Relaxed structures: Pn-3m SiC2N4(100) on P4/nmm BaHCl(001)

2 cells of SiC2N4(100) on 5 of BaHCl(001), with [01-1] along [120]; the film is strained by +4.0% and +4.0% in the plane and −8.6% along its normal. The learned potential PET-MAD placed the film on the substrate, for up to three pairs of terminations. DFT then relaxed up to 6 Å on each side of the interface, with the rest of the substrate held and the rest of the film rigid, and the same atoms of each slab alone.

The interface (30 Ba, 24 C, 30 Cl, 30 H, 48 N and 12 Si atoms), relaxed in r2SCAN+rVV10:
174
Lattice="4.369 8.7381 0 -8.7381 4.369 0 0 0 50.4" pbc="T T F"
Cl -6.553 4.371 6.781
Cl -2.184 4.371 6.781
Cl 2.185 4.371 6.781
Cl -2.184 8.74 6.781
Cl 2.185 8.74 6.781
Ba -4.367 2.184 7.819
Ba 0.002 2.184 7.819
Ba -4.367 6.553 7.819
Ba 0.003 6.553 7.819
Ba -4.367 10.922 7.819
H -2.189 2.182 9.313
H -4.37 4.366 9.313
H -0.001 4.366 9.313
H -6.558 6.551 9.313
H -2.189 6.552 9.313
H 2.18 6.552 9.313
H -4.37 8.735 9.313
H -0.001 8.735 9.313
H 4.368 8.735 9.313
H -2.189 10.921 9.313
Ba -6.557 4.371 10.8
Ba -2.188 4.371 10.8
Ba 2.181 4.371 10.8
Ba -2.188 8.74 10.8
Ba 2.181 8.74 10.8
Cl -4.369 2.184 11.793
Cl 0 2.185 11.793
Cl -4.369 6.554 11.793
Cl 0 6.554 11.793
Cl -4.369 10.923 11.793
Cl -6.554 4.369 13.995
Cl -2.184 4.369 13.995
Cl 2.184 4.369 13.995
Cl -2.185 8.738 13.995
Cl 2.184 8.738 13.995
Ba -4.369 2.184 14.991
Ba 0 2.185 14.991
Ba -4.369 6.554 14.991
Ba 0 6.554 14.991
Ba -4.369 10.923 14.991
H 0 0 16.488
H -2.184 2.184 16.488
H -4.369 4.369 16.488
H 0 4.369 16.488
H -6.554 6.554 16.488
H -2.184 6.554 16.488
H 2.184 6.554 16.488
H -4.369 8.738 16.488
H 0 8.738 16.488
H -2.185 10.923 16.488
Ba -6.554 4.369 17.985
Ba -2.184 4.369 17.985
Ba 2.184 4.369 17.985
Ba -2.185 8.738 17.985
Ba 2.184 8.738 17.985
Cl -4.369 2.184 18.98
Cl 0 2.185 18.98
Cl -4.369 6.554 18.98
Cl 0 6.554 18.98
Cl -4.369 10.923 18.98
Cl -6.554 4.369 21.183
Cl -2.184 4.369 21.183
Cl 2.184 4.369 21.183
Cl -2.185 8.738 21.183
Cl 2.184 8.738 21.183
Ba -0.023 6.569 22.133
Ba -4.348 2.201 22.22
Ba 0.067 2.214 22.171
Ba -4.326 6.553 22.15
Ba -4.382 10.88 22.249
H -2.099 2.277 23.533
H -8.686 4.392 23.515
H 2.05 6.539 23.643
H -2.157 10.899 23.619
H -4.297 4.482 23.706
H 0.011 4.468 23.71
H -6.428 6.544 23.698
H -0.009 8.67 23.674
H -4.315 8.585 23.765
H -2.146 6.569 23.912
Ba 2.288 8.807 24.972
Ba -6.587 4.316 25.112
Ba -2.113 4.292 25.169
Ba -6.543 8.704 25.195
Ba -2.121 8.899 25.281
Cl -4.146 2.216 25.777
Cl -4.476 10.959 25.757
Cl -0.02 2.132 25.96
Cl 0.413 7.05 26.832
Cl -4.498 5.949 27.096
N -2.051 9.997 27.718
N -6.644 8.263 27.804
C -2.018 11.168 27.844
N -6.419 3.708 27.889
C 1.536 4.62 28.554
Si -5.396 4.758 28.674
Si 1.146 7.007 28.933
N 2.784 7.481 28.876
N 0.924 5.415 29.344
N -4.064 4.05 29.401
C -5.065 11.187 29.409
C -2.885 3.871 29.571
N -1.701 3.67 29.718
N -6.147 5.798 29.748
N 0.236 8.167 29.704
N -4.178 10.56 29.909
C -0.87 8.53 30.051
C -7.213 6.215 30.153
N -1.939 8.898 30.431
N 0.506 2.247 30.639
Si -0.829 3.173 31.1
Si -3.186 9.831 31.072
N -0.249 4.524 31.931
N -2.434 11.078 31.931
N -1.953 2.199 31.956
N -4.138 8.752 31.956
C -2.207 1.172 32.545
C -6.578 3.355 32.549
C -0.025 5.54 32.549
C -4.392 7.725 32.545
N -6.337 4.386 33.142
N 0.217 6.571 33.142
N -4.63 6.701 33.142
N 1.923 8.886 33.142
Si -5.48 5.543 34.067
Si 1.073 7.727 34.067
N -4.318 4.685 34.978
N -6.638 6.407 34.983
N 2.236 6.87 34.978
N -0.084 8.592 34.983
C 1.076 2.275 35.579
C -3.296 4.449 35.586
C 3.257 6.634 35.586
C -1.108 8.829 35.579
N 0.049 2.504 36.184
N -2.273 4.202 36.184
N -2.135 9.058 36.184
N -4.458 10.755 36.184
Si -1.108 3.357 37.099
Si -3.292 9.911 37.099
N -1.953 2.199 38.025
N -0.249 4.524 38
N -4.138 8.752 38.025
N -2.434 11.078 38
C -2.207 1.172 38.613
C -6.578 3.355 38.617
C -0.025 5.54 38.617
C -4.392 7.725 38.613
N -6.337 4.386 39.21
N 0.217 6.571 39.21
N -4.63 6.701 39.211
N 1.923 8.886 39.211
Si -5.293 5.41 40.059
Si 1.261 7.595 40.059
N -4.018 4.489 40.661
N 2.536 6.674 40.661
C -3.055 3.924 41.061
C -5.24 10.478 41.061
N -2.023 3.371 41.379
N -6.173 6.026 41.364
N 0.381 8.21 41.364
N -4.207 9.925 41.379
C -7.215 6.495 41.709
C -0.662 8.679 41.709
N 0.492 2.684 42.047
N -1.693 9.237 42.047
Si -1.119 2.292 42.211
Si -3.304 8.846 42.211
N -1.739 1.002 42.964
N -3.924 7.555 42.964
C -3.171 6.525 43.285
C 3.382 8.71 43.285
N -2.538 5.574 43.536
N -4.722 12.128 43.536

The strained slab of Pn-3m SiC2N4(100) alone (24 C, 48 N and 12 Si atoms), relaxed in r2SCAN+rVV10:
84
Lattice="4.369 8.7381 0 -8.7381 4.369 0 0 0 28.8" pbc="T T F"
N 1.012 6.777 6.537
N 0.912 9.581 6.925
N -4.971 2.744 7.022
C 1.061 5.565 6.988
C 0.189 10.52 6.993
N 1.098 4.454 7.386
Si 1.247 7.985 7.62
Si -5.105 4.165 7.82
N -6.537 4.903 8.011
N 2.816 8.033 8.337
N -3.729 4.892 8.385
N -1.586 3.756 8.529
C -2.638 4.301 8.464
C -7.299 5.705 8.552
N -2.067 9.005 8.609
C -5.102 11.554 8.618
C -0.984 8.488 8.805
N 0.109 7.981 8.94
N -4.239 10.756 8.894
N 0.658 2.053 9.076
Si -0.553 3.069 9.715
Si -3.087 9.832 9.675
N -1.605 2.038 10.587
N 0.099 4.364 10.562
N -3.789 8.592 10.587
N -2.086 10.917 10.562
C -1.859 1.011 11.176
C -6.23 3.195 11.18
C 0.324 5.379 11.18
C -4.044 7.565 11.176
N -5.988 4.226 11.773
N 0.565 6.41 11.773
N -4.282 6.541 11.773
N 2.272 8.725 11.773
Si -5.132 5.382 12.698
Si 1.422 7.567 12.698
N -3.97 4.525 13.609
N -6.289 6.247 13.614
N 2.584 6.709 13.609
N 0.264 8.431 13.614
C -2.948 4.288 14.217
C -7.314 6.484 14.21
C -0.76 8.668 14.21
C -5.133 10.842 14.217
N 0.398 2.344 14.815
N -1.925 4.041 14.815
N -1.787 8.897 14.815
N -4.11 10.595 14.815
Si -0.759 3.197 15.73
Si -2.944 9.75 15.73
N 0.099 4.364 16.631
N -2.086 10.917 16.631
N -1.605 2.038 16.656
N -3.789 8.592 16.656
C -1.859 1.011 17.245
C -6.23 3.195 17.248
C 0.324 5.379 17.248
C -4.044 7.565 17.245
N -5.988 4.226 17.841
N 0.565 6.41 17.841
N -4.282 6.541 17.842
N 2.272 8.725 17.842
Si -4.945 5.249 18.69
Si 1.609 7.434 18.69
N -3.669 4.329 19.292
N 2.884 6.513 19.292
C -2.707 3.764 19.693
C -4.891 10.317 19.693
N -1.674 3.211 20.01
N -5.825 5.865 19.996
N 0.729 8.05 19.996
N -3.859 9.764 20.01
C -6.867 6.334 20.34
C -0.313 8.518 20.34
N 0.84 2.523 20.678
N -1.344 9.077 20.678
Si -0.771 2.132 20.842
Si -2.955 8.685 20.842
N -1.391 0.841 21.596
N -3.575 7.395 21.596
C -2.823 6.364 21.916
C 3.731 8.549 21.916
N -2.189 5.414 22.167
N -4.374 11.967 22.167
